Relaxed structures from a DFT study of one He atom in densified amorphous SiO2

They can include metastable forms, forms that only their symmetry keeps from distorting, and reference structures, such as a clean host or a free molecule. Many lattices were held, and may come from another functional. Learned potentials proposed many of the starting structures, and made any amorphous part.

A cell of the film with one added He (1 He, 80 O and 40 Si atoms), relaxed in r2SCAN+rVV10:
121
Lattice="11.6422 0.1301 0.0149 0.13 11.452 -0.1312 0.0149 -0.1336 11.8548" pbc="T T T"
O 8.413 1.78 0.004
Si 2.752 4.282 -0.007
Si 9.208 5.994 0.118
O 0.261 7.183 0.172
Si 2.793 1.46 0.285
Si 11.314 3.615 0.275
O 7.643 5.662 0.338
O 10.335 11.381 0.489
O 4.062 0.51 0.583
O 3.143 5.686 0.712
Si 5.683 11.432 0.741
O 3.195 2.949 0.822
Si 6.723 4.488 0.997
Si 3.616 7.222 0.961
O 1.51 0.901 1.083
O 5.228 7.369 1.092
Si 6.336 8.537 1.303
Si 7.856 1.867 1.52
O 9.691 6.786 1.456
O 5.631 10.004 1.538
O 6.457 1.062 1.667
Si 11.278 7.062 1.676
O 7.694 3.441 1.767
O 11.23 3.297 1.867
Si 10.12 11.475 2.079
O 5.737 4.858 2.242
O 0.314 5.613 2.291
O 2.98 7.807 2.335
O 2.324 10.337 2.405
Si 1.345 0.239 2.532
O 9.016 1.3 2.492
O 7.226 8.105 2.58
O 11.576 11.516 2.75
O 11.498 8.203 2.782
O 9.391 10.215 2.77
Si 11.404 4.419 3.04
Si 2.795 9.091 3.31
O 1.845 1.297 3.652
Si 5.914 4.367 3.794
O 10.016 4.654 3.823
O 0.974 3.814 3.98
O 5.812 2.759 4.06
Si 7.631 7.954 4.142
O 4.151 9.553 4.061
O 7.375 4.776 4.327
O 8.838 6.895 4.386
Si 0.159 8.236 4.363
O 1.681 8.783 4.446
Si 9.392 10.181 4.404
O 11.023 2.085 4.563
Si 0.963 2.315 4.557
O 4.712 5.063 4.608
Si 8.843 5.302 4.719
O 8.069 9.368 4.79
O 5.421 0.27 4.896
O 10.721 9.425 4.94
O 9.159 0.234 5.11
O 6.399 7.498 5.055
Si 5.468 1.836 5.339
O 0.097 6.874 5.262
Si 4.549 10.547 5.276
O 2.314 5.498 5.626
Si 10.222 1.29 5.707
Si 3.881 5.707 5.815
O 4.045 7.324 5.902
O 3.235 11.29 5.895
O 1.539 2.193 6.042
O 4.037 2.272 5.95
O 9.065 4.936 6.291
Si 5.473 7.988 6.277
Si 1.062 6.179 6.379
O 5.302 9.595 6.375
O 11.367 0.46 6.48
Si 2.838 1.371 6.54
O 6.459 2.032 6.588
O 9.494 2.346 6.666
O 0.354 4.958 7.151
O 4.429 5.156 7.255
Si 9.139 3.747 7.398
O 1.527 7.254 7.497
O 0.625 9.666 7.599
O 5.965 7.274 7.669
Si 11.383 11.122 7.74
O 9.79 10.69 7.789
O 2.707 1.308 8.131
Si 6.79 2.193 8.16
O 7.77 3.48 8.207
Si 5.07 6.114 8.409
Si 1.237 8.491 8.492
O 7.473 0.784 8.567
O 10.177 4.067 8.587
Si 0.085 4.375 8.636
He 4.958 11.294 8.583
Si 8.633 11.076 8.869
O 0.309 0.501 8.987
O 0.984 3.091 9.01
Si 1.528 1.572 9.207
O 5.576 2.563 9.198
O 2.597 9.028 9.208
O 3.919 6.836 9.28
O 7.769 9.777 9.361
O 5.851 5.168 9.456
O 0.119 8.112 9.618
O 0.289 5.546 9.738
Si 3.764 8.258 10.028
O 5.201 9.013 10.002
O 9.513 0.211 10.093
Si 5.24 3.835 10.168
O 3.634 4.039 10.447
Si 11.32 6.971 10.52
Si 6.651 9.55 10.519
O 2.301 1.37 10.612
O 9.694 6.78 10.698
O 6.414 11.02 11.166
O 10.996 2.107 11.324
Si 9.833 0.977 11.427
O 3.226 8.009 11.537
O 5.936 3.667 11.629
O 1.146 3.958 11.714
O 7.166 8.569 11.738
O 10.124 4.514 11.808

A cell of the film with one added He (1 He, 80 O and 40 Si atoms), relaxed in r2SCAN+rVV10:
121
Lattice="11.6422 0.1301 0.0149 0.13 11.452 -0.1312 0.0149 -0.1336 11.8548" pbc="T T T"
O 8.433 1.777 0.017
Si 2.749 4.289 -0.011
O 10.101 4.634 -0.019
Si 9.198 5.979 0.113
O 0.249 7.172 0.149
Si 2.794 1.467 0.298
Si 11.321 3.612 0.273
O 7.633 5.656 0.339
O 10.414 11.446 0.528
O 4.066 0.524 0.601
O 3.132 5.696 0.703
Si 5.686 11.437 0.748
O 3.192 2.961 0.824
Si 6.713 4.482 0.999
Si 3.607 7.23 0.955
O 1.514 0.91 1.103
O 5.216 7.365 1.101
Si 6.323 8.536 1.294
O 9.681 6.802 1.434
Si 7.867 1.867 1.529
O 5.628 10.005 1.538
O 6.472 1.055 1.676
Si 11.271 7.058 1.657
O 7.691 3.44 1.767
O 11.252 3.276 1.864
Si 10.15 11.509 2.108
O 5.727 4.847 2.244
O 0.299 5.603 2.267
O 2.966 7.817 2.326
O 2.337 10.356 2.427
O 9.023 1.317 2.516
Si 1.359 0.259 2.558
O 7.226 8.105 2.564
O 11.502 8.194 2.767
O 9.414 10.23 2.758
O 11.596 11.534 2.805
Si 11.403 4.412 3.03
Si 2.795 9.092 3.313
O 1.865 1.326 3.666
Si 5.913 4.361 3.796
O 10.008 4.648 3.799
O 0.972 3.831 3.986
O 5.815 2.755 4.07
Si 7.631 7.956 4.127
O 4.156 9.537 4.067
O 7.375 4.774 4.323
O 8.837 6.894 4.37
Si 0.16 8.221 4.35
O 1.678 8.774 4.443
Si 9.402 10.178 4.392
O 11.035 2.104 4.583
Si 0.975 2.335 4.575
O 4.719 5.062 4.616
Si 8.845 5.301 4.705
O 8.071 9.373 4.767
O 5.42 0.264 4.891
O 10.72 9.407 4.932
O 9.178 0.229 5.105
O 6.403 7.507 5.051
O 0.098 6.854 5.242
Si 5.477 1.825 5.347
Si 4.55 10.541 5.275
O 2.324 5.495 5.623
Si 10.229 1.291 5.711
Si 3.889 5.708 5.821
O 4.052 7.325 5.908
O 3.232 11.286 5.883
O 4.052 2.262 5.973
O 1.555 2.205 6.059
O 9.078 4.935 6.277
Si 5.48 7.991 6.279
Si 1.061 6.165 6.365
O 5.304 9.599 6.382
O 11.375 0.47 6.49
Si 2.846 1.362 6.549
O 6.474 2.004 6.593
O 9.478 2.339 6.663
O 0.359 4.939 7.135
O 4.434 5.159 7.262
Si 9.138 3.748 7.387
O 1.516 7.246 7.481
O 0.6 9.654 7.59
O 5.976 7.276 7.669
Si 11.379 11.122 7.745
O 9.78 10.715 7.794
O 2.717 1.27 8.141
Si 6.794 2.202 8.164
O 7.762 3.5 8.19
Si 5.076 6.122 8.413
Si 1.212 8.477 8.479
O 7.489 0.812 8.61
O 10.184 4.05 8.574
Si 0.094 4.354 8.62
Si 8.632 11.081 8.888
O 0.312 0.485 9
O 0.997 3.072 8.991
Si 1.536 1.554 9.213
O 5.571 2.574 9.19
O 2.562 9.021 9.203
O 3.924 6.851 9.277
O 7.746 9.784 9.348
O 5.85 5.177 9.467
O 11.731 8.215 9.608
O 0.3 5.523 9.722
Si 3.747 8.274 10.016
O 5.167 9.063 9.969
O 9.517 0.155 10.14
Si 5.236 3.84 10.168
O 3.631 4.044 10.444
Si 11.309 6.94 10.499
Si 6.623 9.564 10.502
O 2.301 1.367 10.623
O 9.687 6.724 10.667
O 6.41 11.03 11.169
O 11.003 2.124 11.29
Si 9.856 0.983 11.434
He 9.702 9.164 11.411
O 3.228 8.024 11.532
O 5.93 3.66 11.628
O 1.145 3.963 11.706
O 7.121 8.562 11.71

A cell of the film with one added He (1 He, 80 O and 40 Si atoms), relaxed in r2SCAN+rVV10:
121
Lattice="11.6422 0.1301 0.0149 0.13 11.452 -0.1312 0.0149 -0.1336 11.8548" pbc="T T T"
O 8.433 1.746 -0.009
Si 2.76 4.279 -0.019
Si 9.217 5.986 0.106
O 0.267 7.186 0.156
Si 2.798 1.459 0.281
Si 11.324 3.609 0.26
O 7.652 5.657 0.328
O 10.378 11.376 0.503
O 4.067 0.51 0.58
O 3.153 5.683 0.699
Si 5.689 11.43 0.73
O 3.2 2.948 0.815
Si 3.627 7.219 0.949
Si 6.736 4.479 0.986
O 1.515 0.9 1.081
O 5.238 7.364 1.086
Si 6.343 8.537 1.29
O 9.703 6.778 1.444
Si 7.872 1.854 1.504
O 5.636 10.001 1.526
O 6.469 1.057 1.655
O 7.715 3.43 1.741
Si 11.289 7.059 1.662
O 11.244 3.294 1.853
Si 10.141 11.473 2.088
O 5.753 4.841 2.235
O 0.332 5.611 2.27
O 2.985 7.805 2.32
O 2.334 10.336 2.398
Si 1.357 0.24 2.533
O 9.027 1.294 2.487
O 7.238 8.112 2.567
O 11.504 8.198 2.772
O 9.408 10.21 2.768
O 11.592 11.517 2.77
Si 11.422 4.419 3.022
Si 2.801 9.085 3.298
O 1.864 1.299 3.648
Si 5.933 4.36 3.789
O 10.034 4.66 3.802
O 0.993 3.817 3.964
O 5.843 2.754 4.067
Si 7.643 7.958 4.129
O 4.157 9.543 4.052
O 7.395 4.778 4.313
O 8.853 6.901 4.367
Si 0.168 8.227 4.353
O 1.688 8.776 4.434
Si 9.406 10.177 4.402
Si 0.982 2.32 4.549
O 11.04 2.096 4.558
O 4.729 5.057 4.599
Si 8.863 5.308 4.7
O 8.078 9.371 4.785
O 5.425 0.261 4.872
O 10.731 9.414 4.938
O 6.412 7.496 5.041
O 9.179 0.234 5.1
O 0.11 6.862 5.246
Si 5.488 1.82 5.335
Si 4.557 10.541 5.264
O 2.33 5.489 5.622
Si 10.238 1.294 5.697
Si 3.898 5.7 5.806
O 4.061 2.268 5.949
O 4.059 7.318 5.892
O 3.248 11.289 5.888
O 1.561 2.201 6.034
O 9.091 4.945 6.271
Si 5.487 7.984 6.265
Si 1.074 6.172 6.367
O 5.313 9.591 6.363
O 11.386 0.467 6.469
Si 2.855 1.372 6.533
O 6.475 1.975 6.592
O 9.502 2.35 6.652
O 0.363 4.953 7.14
O 4.45 5.149 7.245
Si 9.148 3.755 7.377
O 1.533 7.253 7.482
O 0.63 9.664 7.586
O 5.981 7.271 7.657
Si 11.394 11.125 7.727
O 9.797 10.706 7.77
O 2.719 1.308 8.125
Si 6.808 2.196 8.156
O 7.764 3.502 8.163
Si 5.085 6.112 8.398
Si 1.24 8.489 8.478
He 5.008 11.304 8.529
O 7.523 0.818 8.607
O 10.181 4.065 8.574
Si 0.09 4.372 8.625
Si 8.656 11.074 8.873
O 0.321 0.499 8.976
O 0.989 3.087 9
Si 1.538 1.571 9.199
O 5.589 2.567 9.186
O 2.598 9.024 9.197
O 3.926 6.836 9.259
O 7.77 9.782 9.342
O 5.859 5.172 9.454
O 0.118 8.108 9.6
O 0.295 5.544 9.726
Si 3.77 8.256 10.011
O 5.206 9.014 9.98
O 9.555 0.145 10.112
Si 5.249 3.835 10.159
O 3.643 4.035 10.436
Si 11.324 6.969 10.506
Si 6.654 9.551 10.501
O 2.307 1.368 10.606
O 9.7 6.774 10.687
O 6.413 11.02 11.152
O 11.009 2.099 11.31
Si 9.862 0.952 11.427
O 3.241 8.005 11.523
O 5.945 3.661 11.619
O 1.154 3.955 11.699
O 7.168 8.569 11.721
O 10.131 4.506 11.792

A cell of the film with one added He (1 He, 80 O and 40 Si atoms), relaxed in r2SCAN+rVV10:
121
Lattice="11.6422 0.1301 0.0149 0.13 11.452 -0.1312 0.0149 -0.1336 11.8548" pbc="T T T"
O 8.438 1.712 0.013
Si 2.727 4.295 -0.005
Si 9.186 5.982 0.126
O 0.236 7.188 0.155
Si 2.774 1.474 0.31
Si 11.299 3.611 0.267
O 7.622 5.656 0.36
O 4.047 0.534 0.617
O 10.44 11.399 0.553
O 3.116 5.7 0.708
Si 5.666 11.438 0.75
O 3.169 2.969 0.835
Si 3.599 7.232 0.949
Si 6.712 4.47 1.013
O 1.495 0.917 1.118
O 5.21 7.361 1.088
Si 6.313 8.538 1.281
Si 7.868 1.841 1.521
O 9.682 6.778 1.457
O 5.607 10.001 1.531
O 6.463 1.048 1.678
O 7.705 3.418 1.745
Si 11.27 7.059 1.664
O 11.232 3.29 1.86
Si 10.154 11.487 2.127
O 5.734 4.815 2.269
O 0.317 5.609 2.264
O 2.961 7.82 2.321
O 2.324 10.354 2.426
O 9.021 1.294 2.514
Si 1.351 0.26 2.573
O 7.215 8.11 2.553
O 11.493 8.195 2.776
O 9.422 10.205 2.769
O 11.592 11.534 2.838
Si 11.409 4.421 3.025
Si 2.782 9.09 3.311
O 1.865 1.323 3.68
Si 5.924 4.34 3.824
O 10.017 4.667 3.795
O 0.98 3.833 3.973
O 5.858 2.736 4.121
Si 7.617 7.961 4.116
O 4.137 9.537 4.071
O 7.385 4.777 4.333
O 8.828 6.907 4.36
Si 0.154 8.214 4.358
O 1.671 8.77 4.445
Si 9.403 10.167 4.402
O 11.032 2.124 4.586
Si 0.975 2.344 4.578
O 4.716 5.028 4.635
Si 8.854 5.317 4.701
O 8.063 9.373 4.76
O 5.4 0.246 4.901
O 6.386 7.516 5.039
O 10.715 9.393 4.954
O 9.188 0.226 5.094
O 0.099 6.841 5.239
Si 4.518 10.535 5.286
Si 5.483 1.798 5.381
Si 10.221 1.304 5.706
O 2.315 5.468 5.656
Si 3.883 5.678 5.837
O 4.04 7.296 5.906
O 3.21 11.296 5.897
O 4.057 2.265 5.984
O 1.557 2.228 6.063
O 9.101 4.963 6.271
Si 5.46 7.978 6.273
Si 1.052 6.162 6.377
O 5.25 9.579 6.395
O 11.373 0.495 6.49
Si 2.84 1.377 6.559
O 9.446 2.351 6.64
He 7.386 10.842 6.617
O 6.457 1.903 6.654
O 0.334 4.948 7.15
O 4.439 5.141 7.279
Si 9.121 3.764 7.367
O 1.492 7.258 7.484
O 0.575 9.67 7.597
O 5.971 7.268 7.661
Si 11.367 11.148 7.745
O 9.761 10.77 7.784
O 7.716 3.557 8.13
O 2.711 1.296 8.152
Si 6.796 2.225 8.199
Si 5.071 6.124 8.418
Si 1.189 8.491 8.482
O 10.158 4.033 8.573
Si 0.062 4.361 8.632
O 7.565 0.915 8.748
Si 8.645 11.104 8.922
O 0.304 0.508 8.998
O 0.98 3.09 9.01
Si 1.526 1.573 9.222
O 5.563 2.599 9.206
O 2.542 9.031 9.205
O 3.905 6.862 9.256
O 7.718 9.818 9.329
O 5.836 5.201 9.498
O 11.709 8.231 9.613
O 0.249 5.537 9.731
Si 3.732 8.28 10.007
O 5.155 9.063 9.96
O 9.573 0.049 10.187
Si 5.22 3.858 10.187
O 3.613 4.052 10.453
Si 11.282 6.964 10.51
Si 6.606 9.579 10.493
O 2.285 1.375 10.634
O 9.659 6.767 10.701
O 6.376 11.038 11.164
O 10.993 2.105 11.306
Si 9.877 0.932 11.456
O 3.22 8.023 11.525
O 5.913 3.665 11.645
O 1.124 3.967 11.704
O 7.116 8.578 11.7
O 10.098 4.5 11.809

A cell of the film with one added He (1 He, 80 O and 40 Si atoms), relaxed in r2SCAN+rVV10:
121
Lattice="11.6234 0.0906 0.259 0.0904 11.5433 0.0613 0.2577 0.0602 11.6599" pbc="T T T"
Si 0.663 8.554 0.168
O 11.241 9.878 0.3
O 5.479 3.905 0.703
O 4.142 6.876 0.792
O 8.397 1.235 1.139
O 1.085 3.18 1.06
O 9.68 5.804 1.058
Si 3.612 0.417 1.307
O 6.88 9.203 1.286
O 0.517 7.583 1.444
O 4.852 1.454 1.476
Si 4.888 3.018 1.927
O 4.079 10.514 1.946
O 2.324 1.036 2.078
O 9.658 3.332 2.219
Si 1.94 2.599 2.307
O 3.358 3.413 2.327
Si 9.3 4.922 2.365
Si 4.168 6.801 2.423
Si 9.139 1.823 2.456
O 9.115 9.831 2.543
O 7.711 5.064 2.586
Si 7.484 9.664 2.715
O 10.309 0.704 2.751
O 2.627 6.419 2.79
Si 1.394 7.477 2.807
O 1.996 8.974 2.895
O 5.261 5.823 3.075
O 4.464 8.261 3.088
Si 3.484 9.551 3.078
O 5.819 3.32 3.221
O 6.915 11.069 3.378
Si 6.438 4.799 3.532
Si 10.036 10.793 3.484
O 10.089 5.515 3.632
O 8.096 1.796 3.724
O 1.083 2.701 3.665
O 7.093 8.518 3.795
O 0.481 7.003 4.02
O 11.319 10.096 4.136
O 3.366 10.452 4.394
Si 7.64 0.408 4.455
Si 10.783 6.373 4.803
O 9.095 11.12 4.764
O 0.835 0.403 5.032
O 6.966 4.945 5.05
Si 0.886 2.012 5.123
O 9.825 7.56 5.343
Si 6.486 8.66 5.283
Si 0.267 10.49 5.324
He 2.4 5.188 5.375
O 5.518 9.91 5.57
Si 4.175 10.778 5.735
O 4.292 0.822 5.77
O 5.737 7.307 5.751
O 1.214 9.29 5.818
O 7.006 0.512 5.922
O 2.143 2.392 6.048
O 11.129 5.367 6.021
O 11.177 2.703 6.069
O 7.741 8.882 6.273
O 3.292 7.844 6.355
O 4.515 3.323 6.455
O 8.944 3.938 6.515
Si 7.682 4.949 6.507
Si 3.59 2.006 6.614
Si 8.897 7.819 6.642
Si 10.548 4.032 6.741
O 10.824 10.756 6.769
Si 2.337 9.008 6.917
O 8.246 6.39 7.026
Si 4.684 7.316 6.984
O 3.274 10.335 7.019
O 4.345 5.825 7.428
Si 7.136 0.189 7.514
Si 4.973 4.368 7.601
O 6.573 4.506 7.577
O 9.691 8.575 7.832
Si 9.976 10.179 8.001
O 8.632 11.082 8.044
O 6.895 1.674 8.135
O 3.434 1.539 8.17
O 5.264 8.238 8.189
O 6.066 10.761 8.185
O 10.915 4.125 8.316
O 1.738 8.535 8.333
O 0.916 6.007 8.657
O 4.362 3.799 8.978
Si 5.509 9.552 9.124
Si 1.644 7.277 9.347
O 10.832 10.299 9.351
Si 3.889 2.339 9.502
Si 11.392 5.095 9.522
Si 6.744 2.043 9.703
O 4.064 9.969 9.732
O 3.137 7.028 9.952
O 1.491 11.079 10.044
O 6.978 3.589 10.052
O 10.087 5.867 10.114
O 5.221 1.662 10.154
O 6.594 9.211 10.308
O 7.903 1.21 10.396
O 0.502 4.147 10.428
O 2.672 2.591 10.526
O 5.322 5.679 10.461
O 0.65 7.664 10.553
Si 2.885 10.497 10.7
Si 11.528 10.935 10.653
O 10.526 0.685 11.002
Si 6.442 4.693 11.09
Si 3.912 6.166 11.093
Si 1.827 3.768 11.266
O 8.759 7.9 11.278
O 3.449 0.182 11.446
Si 8.942 0.54 11.398
O 7.738 5.555 11.435
Si 9.151 6.321 11.364
Si 7.775 9.189 11.438
O 8.697 10.51 11.363
O 2.846 5.009 11.482
O 2.415 9.271 11.678

A cell of the film with one added He (1 He, 80 O and 40 Si atoms), relaxed in r2SCAN+rVV10:
121
Lattice="11.6234 0.0906 0.259 0.0904 11.5433 0.0613 0.2577 0.0602 11.6599" pbc="T T T"
Si 0.663 8.549 0.172
O 11.237 9.87 0.303
O 5.478 3.909 0.702
O 4.138 6.875 0.795
O 8.392 1.242 1.136
O 1.086 3.183 1.061
O 9.682 5.804 1.058
Si 3.612 0.419 1.31
O 6.876 9.198 1.284
O 0.517 7.577 1.448
O 4.852 1.458 1.476
Si 4.889 3.022 1.927
O 4.081 10.518 1.952
O 2.326 1.041 2.082
O 9.657 3.333 2.222
Si 1.942 2.604 2.308
O 3.36 3.418 2.329
Si 9.303 4.924 2.366
Si 4.167 6.802 2.427
Si 9.135 1.824 2.454
O 9.111 9.828 2.541
O 7.714 5.07 2.587
O 10.304 0.702 2.745
Si 7.48 9.662 2.714
O 2.629 6.418 2.799
Si 1.395 7.476 2.812
O 1.996 8.975 2.896
O 5.264 5.827 3.076
O 4.463 8.264 3.089
Si 3.482 9.552 3.081
O 5.822 3.324 3.219
O 6.912 11.067 3.376
Si 6.441 4.803 3.532
Si 10.032 10.792 3.481
O 10.094 5.519 3.632
O 8.093 1.795 3.722
O 1.083 2.706 3.666
O 7.09 8.516 3.795
O 0.483 7.007 4.027
O 11.316 10.096 4.133
O 3.361 10.453 4.398
Si 7.637 0.406 4.453
Si 10.786 6.373 4.806
O 9.092 11.119 4.761
O 0.83 0.405 5.03
O 6.968 4.948 5.05
Si 0.881 2.014 5.121
Si 6.484 8.659 5.283
Si 0.262 10.491 5.322
O 9.825 7.557 5.35
O 5.516 9.91 5.569
Si 4.172 10.777 5.738
O 4.288 0.821 5.774
O 5.734 7.306 5.751
O 1.209 9.293 5.819
O 7.003 0.51 5.92
O 2.137 2.394 6.048
O 11.134 5.363 6.021
O 11.169 2.703 6.062
O 3.287 7.844 6.35
O 7.739 8.881 6.272
O 4.508 3.324 6.452
O 8.941 3.94 6.517
Si 7.679 4.952 6.509
Si 3.584 2.007 6.614
Si 8.895 7.819 6.645
Si 10.545 4.031 6.74
O 10.818 10.755 6.766
Si 2.333 9.006 6.916
O 8.243 6.392 7.032
Si 4.678 7.314 6.981
O 3.272 10.333 7.022
O 4.334 5.824 7.424
Si 7.132 0.189 7.512
Si 4.966 4.368 7.599
O 6.566 4.508 7.575
O 9.686 8.577 7.836
Si 9.972 10.182 8.002
O 8.629 11.086 8.044
O 6.889 1.674 8.132
He 0.449 1.391 8.195
O 3.43 1.541 8.171
O 5.257 8.236 8.188
O 6.063 10.758 8.184
O 10.912 4.126 8.315
O 1.736 8.533 8.333
O 0.917 6.005 8.658
O 4.359 3.799 8.979
Si 5.506 9.549 9.124
Si 1.644 7.275 9.347
O 10.831 10.303 9.351
Si 3.888 2.339 9.503
Si 11.392 5.094 9.521
Si 6.742 2.042 9.701
O 4.063 9.967 9.737
O 3.138 7.029 9.953
O 6.976 3.588 10.05
O 10.088 5.867 10.114
O 1.49 11.071 10.053
O 5.219 1.662 10.154
O 6.594 9.208 10.305
O 7.902 1.208 10.392
O 0.502 4.143 10.426
O 2.672 2.588 10.529
O 5.322 5.682 10.461
O 0.652 7.66 10.556
Si 2.885 10.492 10.708
Si 11.526 10.93 10.658
O 10.525 0.681 11.009
Si 6.442 4.694 11.088
Si 3.912 6.166 11.095
Si 1.827 3.768 11.266
O 8.76 7.9 11.277
Si 8.939 0.541 11.399
O 7.74 5.553 11.433
Si 9.152 6.32 11.363
Si 7.773 9.187 11.438
O 8.692 10.511 11.366
O 3.447 0.18 11.451
O 2.846 5.008 11.48
O 2.415 9.267 11.685

A cell of the film with one added He (1 He, 80 O and 40 Si atoms), relaxed in r2SCAN+rVV10:
121
Lattice="11.6234 0.0906 0.259 0.0904 11.5433 0.0613 0.2577 0.0602 11.6599" pbc="T T T"
Si 0.666 8.551 0.169
O 5.479 3.912 0.702
O 4.151 6.882 0.792
O 9.687 5.794 1.05
O 8.39 1.232 1.135
O 1.089 3.192 1.061
Si 3.609 0.424 1.308
O 6.874 9.193 1.285
O 0.522 7.581 1.446
O 4.85 1.462 1.474
Si 4.889 3.026 1.927
O 4.078 10.522 1.948
O 2.324 1.046 2.082
O 9.656 3.326 2.221
Si 1.94 2.61 2.309
O 3.361 3.421 2.334
Si 9.307 4.919 2.361
Si 4.175 6.807 2.424
Si 9.134 1.817 2.452
O 9.112 9.821 2.54
O 7.718 5.07 2.583
O 10.303 0.696 2.743
Si 7.481 9.655 2.713
O 2.636 6.421 2.792
Si 1.4 7.477 2.809
O 1.999 8.976 2.896
O 5.271 5.832 3.077
O 4.468 8.269 3.088
Si 3.485 9.556 3.079
O 5.824 3.328 3.218
O 6.912 11.06 3.375
Si 6.446 4.805 3.53
Si 10.033 10.786 3.478
O 10.101 5.513 3.625
O 8.092 1.789 3.72
O 1.077 2.709 3.664
O 7.092 8.51 3.794
O 0.489 7.002 4.023
O 11.318 10.092 4.132
O 3.366 10.457 4.396
Si 7.637 0.4 4.451
Si 10.791 6.366 4.801
O 9.092 11.113 4.759
O 0.834 0.404 5.023
O 6.976 4.947 5.048
Si 0.882 2.013 5.12
O 9.828 7.55 5.343
Si 6.486 8.655 5.283
Si 0.266 10.491 5.319
O 5.519 9.907 5.568
Si 4.177 10.778 5.735
O 4.295 0.822 5.774
O 5.736 7.304 5.752
O 1.211 9.293 5.819
O 7.005 0.506 5.918
O 2.142 2.396 6.038
O 11.137 5.356 6.016
O 11.174 2.694 6.073
O 3.288 7.844 6.349
O 7.743 8.877 6.269
O 4.512 3.324 6.452
O 8.945 3.937 6.522
Si 7.684 4.95 6.509
Si 3.587 2.008 6.61
Si 8.901 7.816 6.639
Si 10.551 4.027 6.744
O 10.822 10.76 6.763
Si 2.337 9.009 6.915
O 8.249 6.389 7.03
Si 4.678 7.314 6.981
O 3.277 10.335 7.019
O 4.334 5.823 7.423
Si 7.134 0.185 7.511
Si 4.969 4.368 7.599
O 6.568 4.51 7.575
O 9.695 8.575 7.826
Si 9.976 10.18 7.996
O 8.632 11.082 8.04
O 6.891 1.67 8.131
O 3.421 1.544 8.167
O 5.255 8.236 8.189
O 6.066 10.755 8.182
O 10.923 4.128 8.318
O 1.745 8.542 8.336
O 0.925 6.016 8.644
O 4.36 3.8 8.978
Si 5.505 9.55 9.123
Si 1.653 7.281 9.345
O 10.834 10.297 9.346
Si 3.883 2.341 9.499
Si 11.404 5.107 9.515
Si 6.734 2.031 9.7
O 4.064 9.974 9.735
O 6.97 3.576 10.049
O 3.145 7.03 9.953
O 1.487 11.079 10.046
O 5.21 1.655 10.147
O 10.1 5.882 10.105
O 6.591 9.205 10.305
O 7.883 1.185 10.396
O 0.518 4.168 10.425
O 2.671 2.594 10.527
O 5.331 5.684 10.458
O 0.658 7.659 10.554
Si 2.883 10.5 10.702
Si 11.524 10.931 10.652
O 10.516 0.677 11
He 9.59 3.31 11.042
Si 6.446 4.689 11.084
Si 3.923 6.17 11.094
Si 1.835 3.778 11.267
O 8.754 7.893 11.279
O 3.44 0.186 11.45
Si 8.932 0.529 11.397
O 7.751 5.539 11.421
Si 9.158 6.316 11.357
Si 7.77 9.18 11.438
O 8.696 10.498 11.367
O 2.862 5.011 11.487
O 2.415 9.273 11.679
O 11.496 9.931 11.957

A cell of the film with one added He (1 He, 80 O and 40 Si atoms), relaxed in r2SCAN+rVV10:
121
Lattice="11.6234 0.0906 0.259 0.0904 11.5433 0.0613 0.2577 0.0602 11.6599" pbc="T T T"
Si 0.663 8.553 0.17
O 11.238 9.875 0.301
O 5.473 3.896 0.704
O 4.142 6.882 0.791
O 8.396 1.241 1.137
O 1.085 3.174 1.058
O 9.684 5.809 1.069
Si 3.604 0.412 1.31
O 6.871 9.213 1.288
O 0.523 7.579 1.445
O 4.847 1.447 1.479
Si 4.883 3.01 1.928
O 4.074 10.507 1.942
O 2.32 1.031 2.088
O 9.669 3.332 2.219
Si 1.936 2.596 2.31
O 3.354 3.408 2.331
Si 9.305 4.92 2.371
Si 4.175 6.8 2.422
Si 9.143 1.825 2.453
O 9.113 9.832 2.543
O 7.715 5.051 2.587
O 10.31 0.703 2.745
Si 7.482 9.668 2.716
O 2.637 6.41 2.789
Si 1.403 7.466 2.806
O 2 8.966 2.901
O 5.269 5.819 3.068
O 4.468 8.259 3.092
Si 3.486 9.546 3.08
O 5.816 3.311 3.219
O 6.915 11.073 3.381
Si 6.438 4.788 3.527
Si 10.037 10.794 3.481
O 10.086 5.514 3.643
O 8.101 1.799 3.722
O 1.076 2.702 3.666
O 7.092 8.519 3.793
O 0.499 6.981 4.019
O 11.322 10.101 4.134
O 3.37 10.452 4.394
Si 7.643 0.412 4.454
Si 10.792 6.372 4.806
O 9.097 11.124 4.763
O 0.841 0.405 5.04
O 6.959 4.926 5.045
Si 0.889 2.014 5.127
O 9.858 7.587 5.33
Si 6.488 8.659 5.283
Si 0.267 10.493 5.324
O 5.521 9.91 5.573
Si 4.177 10.778 5.736
O 4.295 0.822 5.771
O 5.741 7.307 5.754
O 1.21 9.29 5.818
O 7.009 0.517 5.921
O 2.154 2.405 6.037
O 11.122 5.365 6.029
O 11.184 2.701 6.081
O 3.29 7.844 6.344
O 7.748 8.88 6.265
O 4.528 3.327 6.452
O 8.942 3.916 6.513
Si 7.689 4.939 6.492
Si 3.597 2.012 6.609
Si 8.914 7.823 6.619
Si 10.544 4.028 6.747
O 10.823 10.757 6.769
Si 2.336 9.006 6.914
O 8.282 6.379 6.965
Si 4.68 7.319 6.981
O 3.274 10.334 7.017
O 4.341 5.828 7.426
Si 7.136 0.194 7.513
Si 4.98 4.375 7.598
O 6.58 4.529 7.578
O 9.691 8.572 7.826
Si 9.973 10.178 7.999
O 8.629 11.082 8.042
O 6.897 1.68 8.133
O 3.434 1.547 8.165
O 5.249 8.25 8.186
O 6.063 10.768 8.183
O 10.902 4.128 8.324
O 1.742 8.531 8.331
O 0.908 6.008 8.659
O 4.37 3.803 8.975
Si 5.502 9.562 9.123
He 7.325 6.907 9.203
Si 1.643 7.275 9.347
O 10.827 10.294 9.352
Si 3.89 2.346 9.498
Si 11.384 5.099 9.528
Si 6.742 2.046 9.702
O 4.058 9.979 9.732
O 3.136 7.024 9.953
O 1.484 11.078 10.043
O 6.98 3.591 10.053
O 10.079 5.871 10.124
O 5.218 1.665 10.152
O 6.586 9.224 10.31
O 7.898 1.207 10.396
O 0.498 4.152 10.434
O 2.671 2.598 10.519
O 5.321 5.674 10.471
O 0.651 7.665 10.554
Si 2.879 10.502 10.701
Si 11.523 10.932 10.653
O 10.522 0.683 11.001
Si 6.442 4.688 11.099
Si 3.911 6.165 11.098
Si 1.825 3.77 11.267
O 8.745 7.899 11.294
O 3.436 0.188 11.449
Si 8.939 0.541 11.398
Si 9.146 6.321 11.379
Si 7.767 9.194 11.442
O 8.695 10.51 11.366
O 2.844 5.01 11.49
O 7.739 5.542 11.46
O 2.413 9.274 11.679
